Relaxed structures: P-4m2 Si3Ge(110) [diamond structure (100)] on P63/mmc WSe2(0001)

3 cells of Si3Ge(110) on 10 of WSe2(0001), with [001] along [1-100]; the film is strained by +4.0% and +0.5% in the plane and −1.9% along its normal. The learned potential PET-MAD placed the film on the substrate, for up to three pairs of terminations. DFT then relaxed up to 6 Å on each side of the interface, with the rest of the substrate held and the rest of the film rigid, and the same atoms of each slab alone.

The strained slab of P-4m2 Si3Ge(110) [diamond structure (100)] alone (Ge27H12Si81), relaxed in r2SCAN+rVV10:
120
Lattice="0 5.7146 0 -16.4966 0 0 0 0 38.4" pbc="T T F"
Si -0.095 2.262 6.991
Si -1.939 3.727 7.027
Ge -11.48 0.651 7.442
Ge -5.774 0.999 7.39
Si -8.376 4.007 7.599
Si -9.816 2.353 7.723
Ge -0.928 0.166 7.766
Si -14.663 3.193 7.763
Si -3.966 2.952 7.865
Si -12.986 1.952 8.958
Si -7.455 2.013 8.972
Si -10.269 4.847 9.015
Si -4.903 4.904 8.952
Si -2.054 1.983 9.087
Si -15.781 4.756 9.124
Si -11.697 3.424 10.343
Ge -3.472 0.471 10.445
Ge -14.376 0.55 10.377
Ge -8.877 0.561 10.404
Si -6.209 3.48 10.399
Si -0.674 3.374 10.48
Si -10.304 2.022 11.716
Si -4.819 2.032 11.733
Si -15.765 1.977 11.762
Si -13.034 4.803 11.75
Si -7.549 4.827 11.786
Si -2.043 4.793 11.794
Ge -11.667 0.549 13.11
Ge -6.168 0.549 13.11
Ge -0.67 0.549 13.11
Si -14.417 3.406 13.108
Si -8.918 3.406 13.108
Si -3.419 3.406 13.108
Si -13.044 2.003 14.449
Si -7.545 2.003 14.449
Si -2.046 2.003 14.449
Si -15.792 4.806 14.449
Si -10.293 4.806 14.449
Si -4.794 4.806 14.449
Ge -14.417 0.549 15.792
Ge -8.918 0.549 15.792
Ge -3.419 0.549 15.792
Si -11.667 3.406 15.79
Si -6.168 3.406 15.79
Si -0.67 3.406 15.79
Si -15.793 2.003 17.132
Si -10.295 2.003 17.132
Si -4.796 2.003 17.132
Si -13.043 4.806 17.131
Si -7.544 4.806 17.131
Si -2.045 4.806 17.131
Ge -11.667 0.549 18.474
Ge -6.168 0.549 18.474
Ge -0.67 0.549 18.474
Si -14.417 3.406 18.473
Si -8.918 3.406 18.473
Si -3.419 3.406 18.473
Si -13.044 2.003 19.814
Si -7.545 2.003 19.814
Si -2.046 2.003 19.814
Si -15.792 4.806 19.813
Si -10.293 4.806 19.813
Si -4.794 4.806 19.813
Ge -14.417 0.549 21.156
Ge -8.918 0.549 21.156
Ge -3.419 0.549 21.156
Si -11.667 3.406 21.155
Si -6.168 3.406 21.155
Si -0.67 3.406 21.155
Si -15.793 2.003 22.496
Si -10.295 2.003 22.496
Si -4.796 2.003 22.496
Si -13.043 4.806 22.495
Si -7.544 4.806 22.495
Si -2.045 4.806 22.495
Ge -11.667 0.549 23.839
Ge -6.168 0.549 23.839
Ge -0.67 0.549 23.839
Si -14.417 3.406 23.837
Si -8.918 3.406 23.837
Si -3.419 3.406 23.837
Si -13.048 2.008 25.174
Si -7.549 2.008 25.174
Si -2.05 2.008 25.174
Si -15.787 4.799 25.184
Si -10.288 4.799 25.184
Si -4.79 4.799 25.184
Ge -14.41 0.553 26.529
Ge -8.911 0.553 26.529
Ge -3.412 0.553 26.529
Si -11.668 3.391 26.514
Si -6.169 3.391 26.514
Si -0.67 3.391 26.514
Si -15.805 1.997 27.879
Si -10.306 1.997 27.879
Si -4.807 1.997 27.879
Si -13.019 4.804 27.855
Si -7.521 4.804 27.855
Si -2.022 4.804 27.855
Ge -11.595 0.465 29.209
Ge -6.096 0.465 29.209
Ge -0.598 0.465 29.209
Si -14.452 3.455 29.16
Si -8.953 3.455 29.16
Si -3.454 3.455 29.16
H -13.611 2.643 30.08
H -8.112 2.643 30.08
H -2.614 2.643 30.08
H -12.473 1.241 30.19
H -6.974 1.241 30.19
H -1.476 1.241 30.19
Si -15.744 4.793 30.545
Si -10.245 4.793 30.545
Si -4.747 4.793 30.545
H -11.132 3.958 31.404
H -5.633 3.958 31.404
H -0.134 3.958 31.404
H -14.874 5.614 31.431
H -9.375 5.614 31.431
H -3.876 5.614 31.431
